Relaxed structures from a DFT study of these cases:
- Cu on Ta's site in TaSi2 (P6222)
- Cu on Si's site in TaSi2 (P6222)

They can include metastable forms and reference structures, such as a clean host or a free molecule. Learned potentials proposed many of the starting structures, and made any amorphous part.

A periodic cell (CuSi162Ta80), relaxed in r2SCAN:
243
Lattice="14.3266 0 0 -7.1633 12.4072 0 0 0 19.6811" pbc="T T T"
Si 10.666 0.643 1.093
Si 1.154 0.662 1.075
Si 5.912 0.657 1.094
Ta 3.593 2.076 1.096
Ta 8.349 2.061 1.099
Cu -0.761 2.318 1.093
Si 1.351 3.537 1.093
Si 6.035 3.48 1.094
Si 10.83 3.452 1.072
Si -1.238 4.804 1.112
Si 3.555 4.81 1.093
Si 8.318 4.782 1.088
Ta 1.206 6.209 1.091
Ta 5.982 6.211 1.093
Ta 10.756 6.179 1.093
Si -1.135 7.606 1.096
Si 3.643 7.622 1.093
Si 8.419 7.618 1.093
Si -3.644 8.925 1.093
Si 1.138 8.927 1.093
Si 5.913 8.949 1.099
Ta -1.2 10.336 1.093
Ta 3.572 10.336 1.088
Ta 8.341 10.361 1.094
Si -3.531 11.757 1.091
Si 1.255 11.753 1.093
Si 6.016 11.789 1.115
Si 11.996 2.714 3.246
Ta 2.371 0.019 3.275
Si 4.776 1.315 3.283
Si 9.555 1.307 3.281
Si -0.056 1.369 3.28
Si 2.392 2.822 3.287
Si 7.165 2.817 3.283
Ta 0.012 4.137 3.294
Ta 4.785 4.138 3.283
Ta 9.574 4.109 3.267
Si -2.378 5.437 3.287
Si 7.177 5.438 3.277
Si 2.396 5.451 3.281
Si 0.002 6.956 3.28
Si 4.782 6.961 3.281
Si 9.555 6.953 3.281
Ta -2.389 8.271 3.279
Ta 2.389 8.272 3.279
Ta 7.167 8.268 3.279
Si -4.778 9.587 3.282
Si -0.004 9.583 3.28
Si 4.777 9.589 3.28
Si -2.397 11.1 3.28
Si 2.383 11.092 3.276
Si 7.152 11.094 3.287
Ta -0.007 12.402 3.28
Ta 4.764 12.404 3.305
Si 3.633 0.657 5.467
Si 8.409 0.653 5.466
Si 13.186 0.655 5.482
Ta 1.195 2.067 5.472
Ta 5.97 2.067 5.47
Ta 10.739 2.068 5.476
Si -1.259 3.472 5.464
Si 3.529 3.483 5.469
Si 8.309 3.476 5.464
Si 1.256 4.789 5.47
Si 6.034 4.792 5.468
Si 10.808 4.777 5.465
Ta -1.19 6.199 5.468
Ta 3.586 6.205 5.468
Ta 8.365 6.198 5.465
Si -3.638 7.615 5.465
Si 1.139 7.615 5.468
Si 5.915 7.616 5.466
Si -1.137 8.924 5.465
Si 3.639 8.926 5.468
Si 8.416 8.924 5.466
Ta -3.588 10.342 5.467
Ta 1.191 10.336 5.467
Ta 5.969 10.339 5.475
Si -1.256 11.75 5.469
Si -6.032 11.761 5.469
Si 3.519 11.75 5.472
Ta -3.579 6.203 7.648
Si 1.136 0.656 7.657
Si 5.91 0.654 7.655
Si 10.685 0.656 7.655
Ta -1.193 2.068 7.665
Ta 3.583 2.068 7.655
Ta 8.357 2.066 7.655
Si 1.254 3.478 7.654
Si 6.03 3.48 7.654
Si 10.805 3.478 7.657
Si -1.249 4.786 7.651
Si 3.524 4.791 7.655
Si 8.302 4.789 7.653
Ta 1.194 6.203 7.654
Ta 5.97 6.203 7.654
Si -1.137 7.615 7.654
Si 3.639 7.615 7.655
Si 8.415 7.612 7.654
Si -3.639 8.927 7.653
Si 1.136 8.926 7.654
Si 5.912 8.924 7.656
Ta -1.194 10.337 7.654
Ta 3.582 10.338 7.655
Ta 8.355 10.336 7.65
Si -3.525 11.752 7.654
Si 1.251 11.751 7.654
Si 6.025 11.754 7.657
Ta 2.388 -0.001 9.842
Ta 7.162 -0.001 9.841
Ta 11.938 -0.001 9.841
Si 0.002 1.31 9.843
Si 4.775 1.311 9.841
Si 9.55 1.311 9.84
Si 2.388 2.823 9.841
Si 7.164 2.823 9.841
Si 11.937 2.825 9.843
Ta 0.001 4.136 9.84
Ta 4.776 4.135 9.84
Ta 9.551 4.136 9.841
Si -2.387 5.448 9.838
Si 2.389 5.447 9.841
Si 7.165 5.447 9.84
Si 0 6.959 9.84
Si 4.776 6.96 9.841
Si 9.553 6.958 9.839
Ta -2.388 8.271 9.841
Ta 2.388 8.271 9.841
Ta 7.164 8.27 9.841
Si -4.776 9.583 9.84
Si 0 9.582 9.84
Si 4.776 9.583 9.841
Si -2.389 11.095 9.84
Si 2.386 11.095 9.84
Si 7.164 11.094 9.841
Si 3.639 0.656 12.028
Si 8.414 0.655 12.027
Si 13.19 0.654 12.025
Ta 1.194 2.068 12.028
Ta 5.969 2.068 12.027
Ta 10.744 2.068 12.027
Si -1.252 3.482 12.025
Si 3.524 3.481 12.027
Si 8.299 3.481 12.027
Si 1.252 4.792 12.027
Si 6.027 4.792 12.027
Si 10.802 4.793 12.027
Ta -1.195 6.204 12.026
Ta 3.582 6.204 12.027
Ta 8.357 6.205 12.027
Si -3.64 7.615 12.028
Si 1.135 7.616 12.027
Si 5.912 7.617 12.028
Si -1.137 8.927 12.028
Si 3.639 8.928 12.027
Si 8.415 8.929 12.029
Ta -3.582 10.339 12.027
Ta 1.193 10.339 12.027
Ta 5.969 10.339 12.027
Si -6.026 11.752 12.03
Si -1.253 11.752 12.028
Si 3.523 11.751 12.028
Si 1.133 0.661 14.216
Si 5.911 0.657 14.214
Si 10.686 0.655 14.212
Ta -1.193 2.069 14.203
Ta 3.581 2.068 14.214
Ta 8.357 2.069 14.213
Si 1.251 3.482 14.213
Si 6.027 3.48 14.213
Si 10.804 3.477 14.211
Si -1.252 4.792 14.21
Si 3.524 4.793 14.213
Si 8.297 4.794 14.212
Ta 1.195 6.204 14.213
Ta 5.969 6.204 14.214
Ta 10.741 6.203 14.218
Si -1.136 7.614 14.214
Si 3.641 7.617 14.213
Si 8.412 7.617 14.214
Si -3.64 8.928 14.215
Si 1.134 8.927 14.213
Si 5.91 8.931 14.215
Ta -5.968 10.342 14.22
Ta -1.196 10.34 14.214
Ta 3.58 10.34 14.213
Si -3.524 11.751 14.214
Si 1.251 11.751 14.214
Si 6.027 11.754 14.21
Ta 2.386 0.006 16.399
Ta 7.159 -0.001 16.401
Si -0.011 1.31 16.404
Si 4.777 1.315 16.4
Si 9.547 1.308 16.396
Si 2.387 2.829 16.397
Si 7.162 2.824 16.4
Si 11.936 2.821 16.386
Ta -0.001 4.137 16.395
Ta 4.779 4.138 16.4
Ta 9.551 4.136 16.393
Si -2.382 5.439 16.399
Si 2.393 5.451 16.399
Si 7.166 5.45 16.402
Si -0.002 6.954 16.401
Si 4.779 6.965 16.4
Si 9.548 6.962 16.402
Ta -2.388 8.264 16.401
Ta 2.387 8.272 16.398
Ta 7.162 8.281 16.403
Si -4.775 9.585 16.403
Si -0.003 9.581 16.399
Si 4.777 9.593 16.404
Si -2.391 11.096 16.403
Si 2.383 11.092 16.402
Si 7.153 11.108 16.402
Ta 4.772 12.402 16.392
Si 3.637 0.659 18.588
Si 8.41 0.653 18.592
Si 13.124 0.761 18.622
Ta 1.201 2.077 18.574
Ta 5.97 2.069 18.589
Ta 10.736 2.059 18.562
Si -1.23 3.403 18.588
Si 3.531 3.485 18.587
Si 8.305 3.478 18.588
Si 1.252 4.797 18.581
Si 6.032 4.796 18.587
Si 10.797 4.783 18.581
Ta -1.186 6.18 18.593
Ta 3.588 6.211 18.585
Ta 8.356 6.209 18.588
Si -3.638 7.611 18.586
Si 1.139 7.614 18.585
Si 5.91 7.632 18.59
Si -1.137 8.917 18.588
Si 3.635 8.933 18.585
Si 8.412 8.934 18.587
Ta -3.583 10.338 18.589
Ta 1.185 10.336 18.588
Ta 5.958 10.373 18.6
Si -1.254 11.748 18.588
Si -6.031 11.765 18.581
Si 3.521 11.757 18.587

A periodic cell (CuSi161Ta81), relaxed in r2SCAN:
243
Lattice="14.3266 0 0 -7.1633 12.4072 0 0 0 19.6811" pbc="T T T"
Ta 3.611 2.065 1.026
Si 1.166 0.68 1.103
Si 5.9 0.659 1.107
Si 10.687 0.657 1.091
Ta 8.358 2.067 1.092
Ta 13.13 2.062 1.094
Si 6.026 3.48 1.086
Si 10.805 3.479 1.094
Si -1.244 4.786 1.088
Si 3.515 4.774 1.109
Si 8.301 4.792 1.094
Ta 1.196 6.209 1.095
Ta 5.971 6.204 1.093
Ta 10.742 6.203 1.091
Si -1.134 7.615 1.094
Si 3.638 7.611 1.097
Si 8.416 7.614 1.094
Si -3.635 8.925 1.09
Si 1.137 8.928 1.093
Si 5.912 8.928 1.094
Ta -5.968 10.339 1.096
Ta -1.189 10.337 1.093
Ta 3.585 10.343 1.094
Si -3.518 11.755 1.084
Si 1.25 11.752 1.094
Si 6.034 11.757 1.095
Si 1.292 3.456 1.159
Ta 7.162 0.005 3.281
Ta 11.94 0.005 3.28
Si 9.551 1.312 3.28
Si 0.101 1.379 3.27
Si 4.674 1.379 3.291
Cu 2.388 2.766 3.28
Si 7.158 2.817 3.279
Si 11.944 2.817 3.282
Ta 9.551 4.133 3.28
Ta -0.036 4.155 3.282
Ta 4.812 4.155 3.278
Si -2.39 5.444 3.277
Si 2.388 5.353 3.28
Si 7.166 5.444 3.283
Si 0.007 6.953 3.284
Si 4.769 6.953 3.276
Si 9.551 6.956 3.28
Ta -2.387 8.274 3.281
Ta 2.388 8.267 3.28
Ta 7.163 8.274 3.279
Si -4.776 9.578 3.28
Si 0.001 9.584 3.282
Si 4.775 9.584 3.279
Si -2.386 11.108 3.278
Si 2.388 11.101 3.28
Si 7.161 11.108 3.282
Ta -4.776 12.346 3.28
Si 3.484 3.456 5.402
Si 3.61 0.68 5.457
Si 8.415 0.657 5.469
Si 13.202 0.659 5.453
Ta 1.165 2.065 5.534
Ta 5.973 2.062 5.466
Ta 10.744 2.067 5.468
Si -1.251 3.48 5.474
Si 8.297 3.479 5.466
Si 1.26 4.774 5.451
Si 6.02 4.786 5.472
Si 10.801 4.792 5.467
Ta -1.195 6.204 5.468
Ta 3.579 6.209 5.465
Ta 8.36 6.203 5.469
Si -3.64 7.614 5.467
Si 1.138 7.611 5.464
Si 5.91 7.615 5.466
Si -1.137 8.928 5.467
Si 3.639 8.928 5.468
Si 8.411 8.925 5.47
Ta -3.583 10.339 5.464
Ta 1.191 10.343 5.467
Ta 5.964 10.337 5.468
Si -6.033 11.755 5.476
Si -1.258 11.757 5.465
Si 3.525 11.752 5.467
Si 3.528 4.776 7.632
Si -3.524 11.757 7.649
Si 1.136 0.648 7.671
Si 5.908 0.654 7.653
Si 10.687 0.655 7.655
Ta -1.188 2.067 7.656
Ta 3.577 2.07 7.654
Ta 8.358 2.068 7.656
Si 1.257 3.492 7.666
Si 6.022 3.478 7.651
Si 10.803 3.482 7.654
Si -1.25 4.794 7.656
Si 8.298 4.789 7.654
Ta 1.195 6.208 7.654
Ta 5.967 6.203 7.654
Ta 10.743 6.203 7.655
Si -1.136 7.616 7.654
Si 3.635 7.614 7.655
Si 8.414 7.614 7.655
Si -3.64 8.929 7.654
Si 1.135 8.927 7.652
Si 5.912 8.927 7.654
Ta -1.194 10.34 7.654
Ta 3.582 10.34 7.655
Ta 8.354 10.336 7.657
Si 1.252 11.752 7.654
Si 6.022 11.754 7.652
Ta 7.162 0.001 9.84
Ta 11.937 -0.001 9.844
Si -0.002 1.312 9.845
Si 4.775 1.313 9.84
Si 9.551 1.312 9.84
Si 2.388 2.825 9.842
Si 7.161 2.825 9.839
Si 11.938 2.823 9.843
Ta -0.003 4.137 9.846
Ta 4.776 4.137 9.84
Ta 9.551 4.135 9.841
Si -2.388 5.448 9.841
Si 2.394 5.448 9.834
Si 7.163 5.447 9.841
Si 0 6.96 9.84
Si 4.774 6.959 9.84
Si 9.551 6.96 9.841
Ta -2.388 8.271 9.841
Ta 2.387 8.272 9.841
Ta 7.163 8.271 9.842
Si -4.776 9.583 9.841
Si 0 9.583 9.84
Si 4.775 9.583 9.841
Si -2.39 11.095 9.839
Si 2.387 11.096 9.841
Si 7.16 11.094 9.842
Ta -4.774 12.406 9.846
Si 3.64 0.656 12.028
Si 8.414 0.656 12.027
Si 13.19 0.655 12.029
Ta 1.194 2.068 12.028
Ta 5.969 2.068 12.027
Ta 10.744 2.068 12.028
Si -1.253 3.48 12.029
Si 3.524 3.482 12.028
Si 8.299 3.48 12.027
Si 1.254 4.794 12.026
Si 6.027 4.792 12.027
Si 10.803 4.792 12.028
Ta -1.194 6.204 12.028
Ta 3.582 6.204 12.028
Ta 8.357 6.203 12.027
Si -3.639 7.615 12.027
Si 1.136 7.616 12.027
Si 5.911 7.616 12.027
Si -1.136 8.927 12.027
Si 3.639 8.927 12.028
Si 8.415 8.927 12.028
Ta -3.582 10.339 12.028
Ta 1.193 10.34 12.027
Ta 5.969 10.339 12.029
Si -6.029 11.751 12.028
Si -1.252 11.751 12.026
Si 3.522 11.751 12.028
Si 1.135 0.656 14.213
Si 5.912 0.655 14.212
Si 10.688 0.656 14.215
Ta -1.194 2.068 14.215
Ta 3.582 2.068 14.214
Ta 8.358 2.068 14.213
Si 1.251 3.482 14.213
Si 6.028 3.48 14.212
Si 10.803 3.48 14.215
Si -1.252 4.792 14.215
Si 3.521 4.794 14.216
Si 8.299 4.792 14.213
Ta -3.582 6.203 14.214
Ta 1.194 6.204 14.213
Ta 5.969 6.204 14.214
Si -1.135 7.616 14.214
Si 3.64 7.616 14.215
Si 8.415 7.615 14.214
Si -3.64 8.927 14.214
Si 1.136 8.927 14.214
Si 5.912 8.927 14.215
Ta -5.969 10.339 14.214
Ta -1.193 10.339 14.212
Ta 3.582 10.34 14.214
Si -3.522 11.751 14.213
Si 1.253 11.751 14.213
Si 6.028 11.751 14.216
Ta 7.165 -0.001 16.398
Ta 11.94 0.001 16.402
Si 0.001 1.313 16.402
Si 4.777 1.312 16.397
Si 9.551 1.312 16.401
Si 2.387 2.825 16.399
Si 7.164 2.823 16.399
Si 11.941 2.825 16.403
Ta 0 4.137 16.401
Ta 4.778 4.137 16.396
Ta 9.551 4.135 16.4
Si -2.388 5.447 16.401
Si 2.382 5.448 16.407
Si 7.164 5.448 16.4
Si 0.001 6.959 16.401
Si 4.775 6.96 16.401
Si 9.552 6.96 16.4
Ta -2.387 8.271 16.4
Ta 2.389 8.272 16.401
Ta 7.164 8.271 16.401
Si -4.775 9.583 16.4
Si 0 9.583 16.4
Si 4.776 9.583 16.401
Si -2.384 11.094 16.4
Si 2.389 11.096 16.401
Si 7.165 11.095 16.402
Ta -4.777 12.406 16.396
Si 3.64 0.648 18.57
Si 8.415 0.655 18.586
Si 13.194 0.654 18.589
Ta 1.198 2.07 18.588
Ta 5.964 2.067 18.586
Ta 10.744 2.068 18.585
Si -1.247 3.478 18.59
Si 3.518 3.492 18.575
Si 8.299 3.482 18.587
Si 1.248 4.776 18.61
Si 6.025 4.794 18.586
Si 10.805 4.789 18.587
Ta -1.192 6.203 18.587
Ta 3.581 6.208 18.587
Ta 8.359 6.203 18.586
Si -3.638 7.614 18.586
Si 1.14 7.614 18.587
Si 5.912 7.616 18.587
Si -1.137 8.927 18.587
Si 3.64 8.927 18.59
Si 8.415 8.929 18.588
Ta -3.579 10.336 18.585
Ta 1.193 10.34 18.587
Ta 5.97 10.34 18.588
Si -6.027 11.757 18.593
Si -1.247 11.754 18.59
Si 3.524 11.752 18.588
